Relaxed point defects in Ag2InAlTe2Se2 (C2)

Each is one defect in a periodic cell, named by the atoms that it adds and removes. Nearby atoms may have rearranged, and its site needn't be the most stable one. Unless it was free, the lattice is the bulk crystal's, which may come from another functional.

Ag in place of one Te atom (Ag13Al6In6Se12Te11, charge -1), loosely relaxed in r2SCAN+rVV10:
48
Lattice="-8.9596 5.8969 -4.41 -8.9596 -5.8969 -4.41 -8.6199 0 8.821" pbc="T T T"
Te -13.628 1.872 -6.602
In -17.768 -0.083 -5.044
Se -11.304 4.479 -4.652
Se -15.562 -1.599 -4.506
Ag -13.611 0.157 -4.401
Se -11.253 -1.085 -4.35
Ag -9.099 5.048 -3.311
Ag -8.986 -4.119 -2.662
Te -17.577 1.567 -2.601
Al -10.682 -2.372 -2.361
Al -15.611 3.256 -2.267
Ag -7.002 -2.34 -2.175
Te -8.702 1.713 -2.193
Te -13.411 1.83 -2.218
Al -6.502 3.188 -2.199
Te -12.819 -4.11 -2.118
Ag -15.246 -2.831 -2.077
Ag -11.025 3.243 -2.027
Ag -17.754 0.123 -0.262
Se -11.122 -1.281 -0.221
Se -15.622 4.557 -0.233
Se -20.001 -1.345 -0.053
In -13.304 0.141 0.017
In -22.154 0.177 0.005
In -4.391 0.201 0.095
Se -15.501 -1.344 0.166
Se -6.619 -1.204 0.206
Ag -8.946 0.168 0.177
Se -11.06 4.583 0.31
Te -17.797 1.796 1.988
Te -13.285 -4.105 2.133
Ag -10.83 -2.755 2.055
Al -19.979 3.243 2.126
Ag -15.415 3.244 2.115
Al -15.479 -2.663 2.192
Ag -19.643 -2.687 2.328
Te -13.136 1.714 2.311
Te -8.838 1.844 2.343
Al -11.023 3.296 2.299
Te -17.461 -4.354 2.592
Se -15.501 -1.294 4.166
In -17.638 0.237 4.277
Ag -13.153 -0.073 4.441
Ag -4.399 0.031 4.402
Se -10.899 -1.433 4.458
In -8.804 0.165 4.581
Se -15.276 4.467 4.562
Te -13.026 1.669 6.556

Ag in place of one Te atom (Ag13Al6In6Se12Te11, charge +2, atomic moments summing to 0.6 μB), loosely relaxed in r2SCAN+rVV10:
48
Lattice="-8.9596 5.8969 -4.41 -8.9596 -5.8969 -4.41 -8.6199 0 8.821" pbc="T T T"
Te -13.291 1.57 -6.361
Se -15.446 -1.236 -4.635
Se -11.256 4.556 -4.515
In -8.98 0.295 -4.362
Se -10.854 -1.585 -4.333
Ag -13.046 -0.219 -4.098
In -17.597 -0.675 -3.147
Te -17.898 2.078 -2.534
Ag -15.671 -2.669 -2.266
Ag -6.25 -2.45 -2.261
Al -11.931 -2.015 -2.286
Al -15.628 3.28 -2.253
Te -13.492 1.768 -2.233
Te -13.313 -4.172 -2.054
Te -8.891 1.824 -2.086
Ag -11.208 3.311 -2.126
Al -6.703 3.267 -2.109
Ag -17.678 0.324 -0.356
Se -19.827 -1.348 -0.257
Se -11.25 -1.172 -0.2
Se -15.547 4.532 -0.188
Ag -8.777 -0.015 -0.017
In -4.417 0.251 -0.004
Se -15.526 -1.265 0.131
Se -6.528 -1.319 0.113
In -21.894 0.143 0.068
In -13.41 0.305 0.124
Ag -13.284 5.838 0.118
Se -11.032 4.544 0.232
Ag -20.075 -2.603 2.035
Al -15.528 -2.572 2.126
Te -17.753 1.727 2.088
Te -17.697 -4.08 2.219
Te -13.424 -4.146 2.202
Ag -11.313 -2.4 2.244
Te -9.024 1.637 2.163
Al -11.172 3.166 2.177
Al -19.877 3.238 2.299
Ag -15.628 3.476 2.336
Te -13.364 1.79 2.421
Ag -17.509 5.506 3.832
Se -15.557 -1.413 4.267
Ag -13.209 -0.176 4.374
In -8.758 0.065 4.424
Ag -15.627 -4.282 4.477
Se -10.932 -1.381 4.686
Se -15.223 4.67 4.711
Te -13.284 1.668 6.469

Ag in place of one Al atom (Ag13Al5In6Se12Te12, charge -2), relaxed in r2SCAN+rVV10:
48
Lattice="-8.9596 5.8969 -4.41 -8.9596 -5.8969 -4.41 -8.6199 0 8.821" pbc="T T T"
Se -15.6 -1.421 -4.564
Se -11.261 4.521 -4.584
Se -11.14 -1.277 -4.45
In -17.731 0.123 -4.496
Ag -13.37 0.038 -4.414
Te -8.969 -4.255 -2.31
Ag -6.746 -2.709 -2.277
Ag -15.5 -2.684 -2.164
Ag -11.122 -2.582 -2.196
Te -17.704 1.683 -2.183
Te -13.439 1.717 -2.217
Te -8.789 1.704 -2.178
Te -4.532 1.695 -2.215
Al -15.583 3.203 -2.25
Ag -11.104 3.224 -2.2
Al -6.644 3.209 -2.188
Te -13.298 -4.251 -2.109
Se -19.949 -1.317 -0.206
Se -15.595 4.508 -0.234
Se -11.09 -1.263 0.029
Ag -17.627 -0.007 0.008
In -22.105 0.16 0.03
Ag -13.277 5.825 0.003
Se -6.627 -1.439 0.11
Ag -8.821 0.038 0.064
In -4.492 0.11 0.098
In -13.18 0.155 0.097
Se -15.376 -1.343 0.186
Se -10.972 4.534 0.162
Te -13.312 -4.194 2.145
Ag -19.82 -2.599 2.132
Te -17.695 1.802 2.102
Al -15.422 -2.653 2.198
Te -21.971 1.79 2.248
Te -8.897 1.8 2.182
Al -19.832 3.276 2.206
Al -11.025 3.28 2.195
Ag -15.437 3.353 2.186
Te -17.549 -4.19 2.271
Ag -11.025 -2.605 2.261
Te -13.176 1.813 2.32
Se -15.467 -1.341 4.198
In -17.663 0.146 4.342
Ag -13.191 0.004 4.431
In -8.734 0.154 4.402
Ag -17.555 5.812 4.414
Se -10.904 -1.318 4.6
Se -15.252 4.512 4.608

Ag in place of one Al atom (Ag13Al5In6Se12Te12, charge -1, atomic moments summing to 0.7 μB), relaxed in r2SCAN+rVV10:
48
Lattice="-8.9596 5.8969 -4.41 -8.9596 -5.8969 -4.41 -8.6199 0 8.821" pbc="T T T"
Te -13.417 1.788 -6.562
Se -15.595 -1.403 -4.559
Se -11.262 4.512 -4.584
Se -11.117 -1.271 -4.481
Ag -13.345 0.031 -4.415
In -17.755 0.102 -4.442
Te -9.055 -4.317 -2.325
Ag -6.838 -2.72 -2.28
Ag -15.429 -2.679 -2.168
Ag -11.096 -2.511 -2.221
Te -17.704 1.7 -2.174
Te -13.433 1.716 -2.226
Te -8.799 1.708 -2.162
Te -4.537 1.711 -2.219
Al -15.571 3.207 -2.25
Ag -11.106 3.222 -2.198
Al -6.659 3.214 -2.181
Te -13.196 -4.264 -2.099
Se -19.939 -1.305 -0.197
Se -15.584 4.513 -0.23
Se -11.087 -1.261 0.038
Ag -17.605 -0.007 0.003
In -22.105 0.155 0.026
Ag -13.286 5.822 0.019
Se -6.622 -1.427 0.11
Ag -8.82 0.044 0.076
In -4.478 0.1 0.06
In -13.178 0.172 0.096
Se -15.36 -1.349 0.183
Se -10.986 4.522 0.171
Te -13.315 -4.193 2.149
Ag -19.811 -2.62 2.111
Te -17.732 1.813 2.084
Al -15.422 -2.65 2.205
Te -8.848 1.807 2.197
Al -19.877 3.284 2.194
Ag -15.44 3.33 2.174
Al -11.001 3.278 2.213
Te -17.548 -4.19 2.275
Ag -11.033 -2.615 2.262
Te -13.158 1.809 2.328
Se -15.482 -1.341 4.215
In -17.649 0.188 4.339
Ag -13.208 0.007 4.436
In -8.743 0.145 4.413
Ag -17.538 5.774 4.373
Se -10.922 -1.314 4.589
Se -15.258 4.504 4.605

Ag in place of one In atom (Ag13Al6In5Se12Te12, charge -2), loosely relaxed in r2SCAN+rVV10:
48
Lattice="-8.9596 5.8969 -4.41 -8.9596 -5.8969 -4.41 -8.6199 0 8.821" pbc="T T T"
Te -13.326 1.736 -6.53
Se -15.657 -1.328 -4.562
Se -11.258 4.537 -4.627
Ag -13.348 -0.031 -4.361
In -17.809 0.15 -4.413
Ag -8.959 5.883 -4.389
Se -11.135 -1.354 -4.212
Te -9.032 -4.145 -2.254
Ag -6.676 -2.662 -2.286
Al -11.184 -2.631 -2.262
Te -13.408 1.775 -2.256
Ag -15.545 -2.628 -2.191
Te -8.816 1.73 -2.227
Al -6.768 3.233 -2.159
Al -15.544 3.264 -2.238
Ag -11.057 3.259 -2.22
Te -13.28 -4.215 -2.144
Te -17.66 1.723 -2.141
Se -11.136 -1.371 -0.191
Se -15.559 4.523 -0.203
Se -19.946 -1.375 -0.142
Ag -8.844 0.06 -0.069
In -22.098 0.137 0.049
In -4.435 0.142 -0.038
In -13.262 0.155 0.009
Ag -13.271 5.841 0.009
Se -6.598 -1.367 0.131
Ag -17.674 0.056 0.098
Se -15.409 -1.356 0.187
Se -10.99 4.535 0.188
Te -13.266 -4.218 2.144
Al -19.785 3.242 2.146
Ag -10.994 -2.631 2.203
Te -8.889 1.727 2.151
Te -17.737 1.753 2.224
Ag -15.477 3.265 2.234
Al -10.994 3.265 2.228
Te -17.516 -4.146 2.27
Ag -19.85 -2.648 2.312
Al -15.348 -2.636 2.257
Te -13.142 1.771 2.262
Se -15.393 -1.388 4.219
Ag -13.196 -0.021 4.405
Ag -17.554 0.075 4.404
In -8.725 0.155 4.436
Se -10.901 -1.305 4.549
Se -15.295 4.551 4.615
Te -13.215 1.76 6.542

Ag in place of one In atom (Ag13Al6In5Se12Te12, charge -1, atomic moments summing to 0.7 μB), relaxed in r2SCAN+rVV10:
48
Lattice="-8.9596 5.8969 -4.41 -8.9596 -5.8969 -4.41 -8.6199 0 8.821" pbc="T T T"
Ag -17.905 0.008 -8.798
Te -13.345 1.739 -6.538
Se -15.675 -1.346 -4.576
Se -11.256 4.567 -4.583
Ag -13.378 -0.03 -4.372
Ag -8.901 0.005 -4.362
In -17.812 0.157 -4.401
Se -11.153 -1.339 -4.228
Al -11.172 -2.624 -2.267
Ag -6.682 -2.633 -2.308
Te -13.424 1.763 -2.262
Te -8.842 1.765 -2.278
Te -9.021 -4.136 -2.244
Ag -15.529 -2.621 -2.197
Al -15.554 3.255 -2.233
Ag -11.1 3.273 -2.199
Al -6.739 3.251 -2.197
Te -13.27 -4.201 -2.141
Te -17.68 1.721 -2.104
Se -11.138 -1.361 -0.203
Se -15.557 4.523 -0.194
Se -19.941 -1.377 -0.135
Ag -8.864 0.059 -0.099
In -22.087 0.142 0.03
In -13.271 0.157 0.007
In -4.457 0.15 -0.024
Ag -13.275 5.841 -0.008
Se -6.608 -1.373 0.131
Se -15.426 -1.343 0.176
Ag -17.685 0.079 0.152
Se -10.991 4.541 0.189
Te -13.266 -4.217 2.123
Te -8.873 1.731 2.128
Al -15.36 -2.66 2.215
Ag -11.008 -2.62 2.191
Al -19.811 3.243 2.231
Ag -15.43 3.275 2.185
Al -10.985 3.267 2.227
Te -17.538 -4.143 2.263
Ag -19.877 -2.658 2.316
Te -13.117 1.747 2.278
Te -17.698 1.753 2.334
Se -15.356 -1.39 4.174
Ag -13.137 -0.065 4.398
In -8.727 0.159 4.428
Se -10.857 -1.37 4.589
Se -15.292 4.558 4.583
Te -13.225 1.73 6.528

Al in place of one Se atom (Ag12Al7In6Se11Te12, charge +1), relaxed in r2SCAN+rVV10:
48
Lattice="-8.9596 5.8969 -4.41 -8.9596 -5.8969 -4.41 -8.6199 0 8.821" pbc="T T T"
Te -13.379 1.679 -6.497
Se -15.699 -1.345 -4.49
In -17.853 0.156 -4.455
Se -11.222 4.443 -4.506
Se -11.087 -1.375 -4.389
Ag -13.346 -0.001 -4.279
Te -8.87 -4.433 -2.493
Al -10.835 -2.743 -2.444
Te -17.957 2.07 -2.353
Ag -6.727 -2.723 -2.321
Te -4.634 1.699 -2.177
Ag -11.376 3.087 -2.191
Te -13.154 -4.003 -2.129
Ag -15.568 -2.59 -2.073
Te -8.941 1.679 -2.129
Al -15.536 3.178 -2.128
Al -6.741 3.235 -2.088
Te -13.561 1.436 -1.952
Al -10.552 -1.461 -0.19
Se -19.904 -1.281 -0.249
Ag -17.726 0.228 -0.196
Se -15.51 4.637 -0.226
Ag -13.175 -5.834 -0.054
Ag -8.378 0.08 0.032
In -22.095 0.158 0.025
In -4.333 0.145 0.101
Se -11.012 4.499 0.109
Se -6.386 -1.555 0.164
Se -15.489 -1.232 0.243
In -13.057 -0.134 0.492
Ag -19.946 -2.617 2.044
Te -13.367 -4.121 2.136
Ag -11.386 -2.157 2.11
Te -17.751 1.759 2.114
Ag -15.576 3.411 2.117
Al -15.546 -2.636 2.191
Te -8.932 1.728 2.157
Al -11.071 3.274 2.177
Te -17.655 -4.178 2.274
Al -19.902 3.224 2.251
Te -13.267 1.898 2.369
Se -15.421 -1.347 4.218
Ag -17.465 5.605 4.165
In -17.563 0.136 4.36
Ag -13.144 0.053 4.416
In -8.752 0.137 4.433
Se -15.203 4.419 4.624
Se -10.919 -1.335 4.655

Al in place of one Se atom (Ag12Al7In6Se11Te12, charge +3), loosely relaxed in r2SCAN+rVV10:
48
Lattice="-8.9596 5.8969 -4.41 -8.9596 -5.8969 -4.41 -8.6199 0 8.821" pbc="T T T"
Se -15.716 -1.439 -4.655
Se -11.18 -1.336 -4.495
Se -11.286 4.65 -4.526
In -17.849 -0.03 -4.357
Ag -13.523 -0.077 -4.331
Ag -9.206 -5.483 -4.114
Al -10.954 -3.371 -3.362
Ag -6.386 -2.685 -2.494
Ag -15.363 -2.619 -2.298
Ag -11.093 3.247 -2.288
Al -6.791 3.251 -2.32
Te -13.111 -4.197 -2.214
Te -17.621 1.698 -2.161
Te -13.382 1.671 -2.226
Al -15.465 3.254 -2.244
Te -8.884 1.629 -2.13
Te -8.9 -3.786 -1.835
Se -20.09 -1.286 -0.295
Se -15.541 4.478 -0.19
In -4.584 0.139 -0.068
In -22.24 0.217 -0.039
Ag -13.323 5.86 -0.016
Se -6.593 -1.512 0.05
Se -15.604 -1.343 0.071
Se -11.078 4.497 0.082
Ag -17.884 0.015 0.157
Ag -8.65 0.107 0.154
In -13.974 0.623 0.23
Al -9.981 -2.049 0.312
Te -13.313 -4.091 2.039
Ag -19.816 -2.612 1.957
Al -15.46 -2.601 2.136
Al -10.984 3.276 2.139
Te -17.648 1.84 2.181
Te -17.555 -4.162 2.28
Te -21.825 1.645 2.315
Te -8.798 1.834 2.255
Al -19.789 3.302 2.285
Ag -15.335 3.338 2.346
Te -13.077 1.745 2.487
Ag -11.004 -2.777 2.57
Se -15.48 -1.347 4.15
In -17.613 0.136 4.366
In -8.705 0.107 4.443
Ag -13.242 -0.101 4.607
Se -15.557 4.762 4.61
Se -10.912 -1.285 4.684
Te -13.226 1.819 6.542

Al in place of one Se atom (Ag12Al7In6Se11Te12, charge +5), loosely relaxed in r2SCAN+rVV10:
48
Lattice="-8.9596 5.8969 -4.41 -8.9596 -5.8969 -4.41 -8.6199 0 8.821" pbc="T T T"
Te -13.29 1.632 -6.508
Se -15.703 -1.424 -4.64
Se -11.181 -1.281 -4.472
Se -11.377 4.558 -4.46
In -17.832 -0.031 -4.387
Ag -9.309 -5.58 -4.297
Ag -13.514 -0.068 -4.328
Al -10.984 -3.391 -3.488
Ag -6.444 -2.779 -2.744
Ag -15.526 -2.755 -2.361
Te -13.145 -4.165 -2.277
Al -6.822 3.292 -2.329
Te -13.356 1.634 -2.194
Ag -11.064 3.204 -2.189
Te -8.855 1.612 -2.082
Te -17.569 1.702 -2.077
Al -15.348 3.284 -2.074
Te -8.943 -3.7 -1.834
Se -20.169 -1.252 -0.353
Ag -13.307 -5.821 -0.056
In -4.556 0.2 -0.14
In -22.305 0.269 -0.089
Se -15.509 4.56 -0.089
Se -15.675 -1.413 -0.009
Se -6.531 -1.674 0.076
Se -11.095 4.569 0.068
Ag -8.369 0.178 0.219
In -14.028 0.538 0.223
Ag -17.942 -0.141 0.315
Al -9.024 -2.304 0.462
Te -13.283 -4.009 2.007
Ag -19.953 -2.442 1.955
Al -15.467 -2.583 2.117
Al -11.078 3.297 2.091
Te -17.705 1.839 2.178
Te -17.671 -4.012 2.315
Te -8.95 1.739 2.307
Al -19.858 3.274 2.303
Ag -15.394 3.334 2.389
Te -13.148 1.745 2.45
Ag -10.915 -2.773 2.579
Se -15.455 -1.248 4.072
In -17.611 0.171 4.381
Ag -13.186 -0.082 4.553
In -8.732 0.096 4.584
Se -15.621 4.805 4.606
Se -10.919 -1.297 4.719
Te -13.251 1.849 6.473

Al in place of one Se atom (Ag12Al7In6Se11Te12, charge -1), relaxed in r2SCAN+rVV10:
48
Lattice="-8.9596 5.8969 -4.41 -8.9596 -5.8969 -4.41 -8.6199 0 8.821" pbc="T T T"
Te -13.369 1.735 -6.574
Se -15.673 -1.357 -4.601
Se -11.128 -1.368 -4.466
In -17.819 0.169 -4.452
Se -11.275 4.411 -4.505
In -8.992 0.151 -4.366
Ag -13.384 0.038 -4.345
Te -8.948 -4.298 -2.42
Al -11.027 -2.672 -2.432
Ag -6.73 -2.666 -2.255
Al -15.516 3.241 -2.259
Te -13.202 -4.156 -2.217
Ag -15.435 -2.56 -2.179
Te -13.439 1.729 -2.178
Te -4.531 1.718 -2.216
Al -6.7 3.175 -2.166
Te -17.623 1.674 -2.13
Ag -11.015 3.066 -2.102
Te -8.766 1.476 -1.927
Se -15.526 4.628 -0.27
Al -11.101 -1.456 -0.244
Se -20.074 -1.341 -0.235
In -22.173 0.211 -0.058
In -13.296 -0.068 0.034
In -4.444 0.056 0.027
Ag -13.254 -5.739 0.08
Se -6.631 -1.38 0.116
Ag -17.89 0.058 0.105
Se -11.038 4.583 0.128
Se -15.648 -1.305 0.197
Ag -9.031 -0.355 0.633
Ag -19.745 -2.698 2.036
Ag -10.621 -2.197 2.126
Al -11.096 3.269 2.149
Ag -15.445 3.356 2.07
Te -13.111 -3.895 2.155
Al -15.41 -2.6 2.172
Te -17.72 1.801 2.21
Te -13.217 1.778 2.197
Te -8.865 1.914 2.205
Al -19.862 3.265 2.224
Te -17.463 -4.232 2.312
Se -15.444 -1.331 4.217
Ag -17.588 5.66 4.345
Ag -13.186 0.092 4.378
In -8.726 0.201 4.394
Se -10.893 -1.274 4.648
Se -15.281 4.446 4.583

Al in place of one Se atom (Ag12Al7In6Se11Te12, charge +2, atomic moments summing to 0.5 μB), loosely relaxed in r2SCAN+rVV10:
48
Lattice="-8.9596 5.8969 -4.41 -8.9596 -5.8969 -4.41 -8.6199 0 8.821" pbc="T T T"
Se -15.73 -1.433 -4.668
Se -11.368 4.522 -4.511
Se -11.164 -1.345 -4.437
In -17.835 0.039 -4.421
Ag -13.509 -0.111 -4.315
Ag -9.275 -5.621 -4.233
Al -10.89 -3.594 -3.631
Ag -6.461 -2.748 -2.45
Ag -15.304 -2.569 -2.284
Al -15.493 3.246 -2.266
Al -6.761 3.233 -2.316
Te -13.061 -4.121 -2.201
Te -13.396 1.679 -2.233
Te -4.572 1.808 -2.24
Ag -11.078 3.212 -2.207
Te -8.853 1.613 -2.141
Te -17.626 1.671 -2.134
Te -9.01 -3.641 -1.74
Se -20.101 -1.294 -0.265
Se -15.539 4.467 -0.202
In -22.263 0.205 -0.055
In -4.594 0.152 0.026
Se -6.638 -1.471 0.058
Se -15.597 -1.319 0.095
Se -11.078 4.556 0.097
Ag -17.898 0.012 0.175
Ag -8.708 0.172 0.194
In -14.037 0.705 0.241
Al -9.931 -2.037 0.291
Te -13.273 -4.083 2.04
Ag -19.775 -2.585 2.016
Al -15.419 -2.6 2.137
Al -10.962 3.322 2.139
Te -17.504 -4.168 2.244
Te -17.661 1.835 2.202
Te -21.865 1.611 2.3
Te -8.764 1.907 2.27
Al -19.832 3.265 2.276
Ag -15.318 3.283 2.327
Ag -10.979 -2.69 2.509
Te -13.029 1.749 2.489
Se -15.454 -1.365 4.168
Ag -4.394 0.014 4.336
In -17.617 0.094 4.368
In -8.695 0.118 4.414
Ag -13.23 -0.084 4.613
Se -15.569 4.73 4.604
Se -10.901 -1.286 4.694

Al in place of one Se atom (Ag12Al7In6Se11Te12, charge +4, atomic moments summing to 0.5 μB), loosely relaxed in r2SCAN+rVV10:
48
Lattice="-8.9596 5.8969 -4.41 -8.9596 -5.8969 -4.41 -8.6199 0 8.821" pbc="T T T"
Te -13.243 1.642 -6.507
Se -15.693 -1.432 -4.658
Se -11.186 -1.31 -4.46
Se -11.347 4.612 -4.506
In -17.824 -0.045 -4.364
Ag -13.517 -0.055 -4.322
Ag -9.262 -5.522 -4.184
Al -10.992 -3.382 -3.396
Ag -6.424 -2.77 -2.681
Ag -15.418 -2.671 -2.336
Al -6.803 3.27 -2.335
Te -13.149 -4.221 -2.25
Te -13.366 1.663 -2.203
Ag -11.081 3.243 -2.245
Al -15.414 3.264 -2.155
Te -8.875 1.63 -2.117
Te -17.588 1.677 -2.105
Te -8.918 -3.764 -1.836
Se -20.15 -1.278 -0.307
In -4.621 0.137 -0.11
In -22.277 0.259 -0.065
Se -15.535 4.525 -0.142
Se -15.639 -1.365 0.021
Se -6.612 -1.634 0.056
Se -11.081 4.537 0.08
Ag -8.509 0.177 0.189
In -14.008 0.597 0.235
Ag -17.93 -0.093 0.261
Al -9.396 -2.217 0.427
Te -13.293 -4.031 2.021
Ag -19.889 -2.53 1.983
Al -15.467 -2.584 2.116
Al -11.029 3.294 2.122
Te -17.676 1.834 2.183
Te -17.611 -4.084 2.303
Te -8.861 1.816 2.299
Al -19.82 3.288 2.287
Ag -15.372 3.343 2.351
Ag -10.94 -2.737 2.506
Te -13.115 1.761 2.469
Se -15.455 -1.278 4.096
Ag -4.357 0.016 4.402
In -17.614 0.147 4.375
In -8.726 0.113 4.514
Ag -13.185 -0.087 4.568
Se -15.592 4.786 4.601
Se -10.906 -1.306 4.683
Te -13.245 1.821 6.514

Al in place of one Te atom (Ag12Al7In6Se12Te11, charge +1), relaxed in r2SCAN+rVV10:
48
Lattice="-8.9596 5.8969 -4.41 -8.9596 -5.8969 -4.41 -8.6199 0 8.821" pbc="T T T"
Te -13.446 1.745 -6.545
In -17.669 0.037 -4.838
Se -15.636 -1.601 -4.472
Se -11.226 4.501 -4.545
Se -11.262 -1.111 -4.367
Ag -13.648 0.072 -4.347
Ag -8.889 5.809 -4.331
Al -8.887 -4.011 -2.459
Al -10.966 -2.409 -2.392
Te -17.662 1.624 -2.434
Ag -6.681 -2.457 -2.233
Te -13.44 1.777 -2.216
Al -15.612 3.217 -2.202
Al -6.621 3.162 -2.151
Te -12.922 -4.202 -2.122
Te -8.805 1.714 -2.129
Ag -11.104 3.244 -2.102
Ag -15.316 -2.822 -2.007
Se -19.943 -1.353 -0.158
Se -11.13 -1.375 -0.215
Se -15.584 4.534 -0.176
Ag -17.677 0.062 -0.145
In -22.08 0.144 -0.001
In -13.27 0.134 0.023
In -4.42 0.131 0.046
Ag -13.285 5.833 0.027
Ag -8.917 0.043 0.103
Se -15.45 -1.355 0.222
Se -6.623 -1.331 0.184
Se -10.969 4.574 0.198
Te -17.727 1.793 2.035
Te -13.315 -4.162 2.142
Al -15.444 -2.675 2.231
Ag -10.942 -2.708 2.18
Ag -19.914 -2.567 2.228
Al -19.884 3.26 2.209
Ag -15.374 3.265 2.219
Al -10.943 3.27 2.209
Te -13.088 1.721 2.298
Te -8.81 1.75 2.279
Te -17.631 -4.153 2.428
Se -15.557 -1.351 4.249
Ag -13.239 -0.087 4.403
In -17.665 0.279 4.351
In -8.792 0.102 4.521
Se -10.941 -1.4 4.556
Se -15.263 4.514 4.655
Te -13.139 1.646 6.545

Al in place of one Te atom (Ag12Al7In6Se12Te11, charge +3), relaxed in r2SCAN+rVV10:
48
Lattice="-8.9596 5.8969 -4.41 -8.9596 -5.8969 -4.41 -8.6199 0 8.821" pbc="T T T"
Al -19.525 0.072 -6.762
Te -13.212 1.633 -6.358
In -17.717 0.144 -4.709
Se -15.567 -1.368 -4.576
Se -10.918 -1.528 -4.51
Se -11.338 4.635 -4.499
Ag -13.133 -0.222 -4.144
Al -11.796 -1.926 -2.399
Te -17.667 1.707 -2.415
Ag -6.068 -2.282 -2.255
Al -15.553 3.226 -2.302
Ag -15.457 -2.576 -2.18
Te -13.423 1.692 -2.202
Te -8.9 1.837 -2.16
Al -6.694 3.266 -2.206
Te -12.905 -4.33 -2.098
Ag -11.239 3.413 -2.107
Se -19.898 -1.244 -0.283
Se -11.211 -1.384 -0.212
Se -15.605 4.441 -0.233
Ag -17.598 0.093 -0.14
In -4.653 0.228 -0.086
Ag -26.465 -0.032 0.005
Ag -9.015 0.076 -0.028
Se -6.718 -1.316 0.111
In -22.055 0.218 0.063
Se -15.409 -1.365 0.164
In -13.299 0.203 0.167
Se -11.079 4.582 0.228
Ag -13.462 5.774 0.316
Ag -19.823 -2.731 1.835
Te -17.555 1.797 2.069
Te -13.285 -4.082 2.209
Al -15.45 -2.653 2.207
Te -8.791 1.735 2.156
Al -19.729 3.179 2.197
Al -10.967 3.185 2.231
Te -17.562 -4.201 2.286
Ag -15.263 3.363 2.255
Te -13.091 1.687 2.45
Ag -10.928 -2.722 2.496
Se -15.613 -1.471 4.294
In -8.728 0.117 4.415
In -17.566 0.277 4.385
Ag -13.363 -0.2 4.538
Se -15.26 4.623 4.634
Se -10.943 -1.292 4.704
Te -13.202 1.76 6.482

Al in place of one Te atom (Ag12Al7In6Se12Te11, charge -1, atomic moments summing to 0.9 μB), relaxed in r2SCAN+rVV10:
48
Lattice="-8.9596 5.8969 -4.41 -8.9596 -5.8969 -4.41 -8.6199 0 8.821" pbc="T T T"
Ag -17.887 -0.058 -8.585
Te -13.389 1.766 -6.567
In -17.728 0.195 -4.858
Se -11.237 4.513 -4.567
Se -15.667 -1.497 -4.523
Ag -22.218 -0.018 -4.373
Ag -13.605 0.101 -4.355
In -9.022 0.194 -4.43
Se -11.257 -1.158 -4.313
Al -8.892 -4.017 -2.485
Al -10.958 -2.578 -2.362
Te -17.63 1.611 -2.316
Ag -6.768 -2.615 -2.235
Te -13.422 1.793 -2.197
Al -15.608 3.223 -2.189
Al -6.616 3.205 -2.165
Te -13.117 -4.144 -2.119
Ag -15.481 -2.742 -2.115
Te -8.786 1.719 -2.133
Ag -11.076 3.279 -2.118
Se -11.148 -1.391 -0.232
Se -15.573 4.577 -0.194
Se -19.961 -1.395 -0.144
Ag -17.702 0.034 -0.061
Ag -8.876 -0.05 0.037
In -22.093 0.13 0.018
In -13.258 0.122 0.028
In -4.432 0.129 0.086
Se -15.451 -1.359 0.195
Se -6.585 -1.38 0.172
Se -10.974 4.588 0.216
Ag -10.904 -2.697 2.143
Te -17.716 1.77 2.105
Te -13.296 -4.139 2.171
Al -15.443 -2.653 2.219
Te -8.889 1.724 2.175
Al -19.855 3.26 2.203
Ag -15.392 3.279 2.153
Al -10.997 3.27 2.192
Ag -19.821 -2.618 2.282
Te -13.123 1.721 2.297
Te -17.555 -4.216 2.382
Se -15.483 -1.324 4.217
Ag -13.157 -0.051 4.443
Se -10.887 -1.396 4.548
In -8.771 0.165 4.469
Se -15.267 4.491 4.608
Te -13.135 1.672 6.59

Al in place of one Te atom (Ag12Al7In6Se12Te11, charge -3), loosely relaxed in r2SCAN+rVV10:
48
Lattice="-8.9596 5.8969 -4.41 -8.9596 -5.8969 -4.41 -8.6199 0 8.821" pbc="T T T"
In -17.263 0.479 -5.161
Se -11.38 4.384 -4.651
Se -15.477 -1.423 -4.595
Ag -13.426 0.25 -4.505
Se -11.191 -1.133 -4.322
Se -19.851 -1.016 -4.107
Ag -9.346 5.163 -3.081
Al -9.011 -4.036 -2.934
Te -17.549 1.574 -2.453
Al -11.054 -2.68 -2.403
Te -8.784 1.855 -2.251
Te -13.326 -4.084 -2.209
Te -13.405 1.764 -2.2
Al -6.523 3.244 -2.226
Al -15.583 3.27 -2.151
Ag -15.71 -2.666 -2.112
Ag -6.992 -3.025 -1.833
Ag -11.162 3.331 -1.763
Se -11.188 -1.487 -0.278
Ag -8.977 -0.058 -0.188
Ag -17.761 -0.013 -0.174
Se -15.619 4.644 -0.235
Se -19.967 -1.524 -0.124
In -22.075 0.061 -0.067
Ag -13.28 5.836 -0.113
In -13.329 0.032 0.025
In -4.456 0.117 0.025
Se -6.639 -1.336 0.195
Se -15.535 -1.467 0.332
Te -9.008 1.733 1.911
Te -17.735 1.752 2.009
Al -19.85 3.312 2.024
Te -13.313 -4.16 2.116
Te -22.009 1.833 2.069
Ag -15.442 3.345 2.083
Al -11.015 3.336 2.076
Ag -10.871 -2.767 2.18
Te -13.164 1.774 2.2
Ag -19.592 -2.81 2.385
Al -15.475 -2.675 2.472
Te -17.408 -4.35 3.184
Ag -12.959 -0.002 4.334
In -17.555 0.201 4.322
Se -10.717 -1.323 4.439
Se -15.344 -1.208 4.359
In -8.699 0.678 4.644
Se -15.316 4.526 4.583
Te -13.056 1.681 6.538
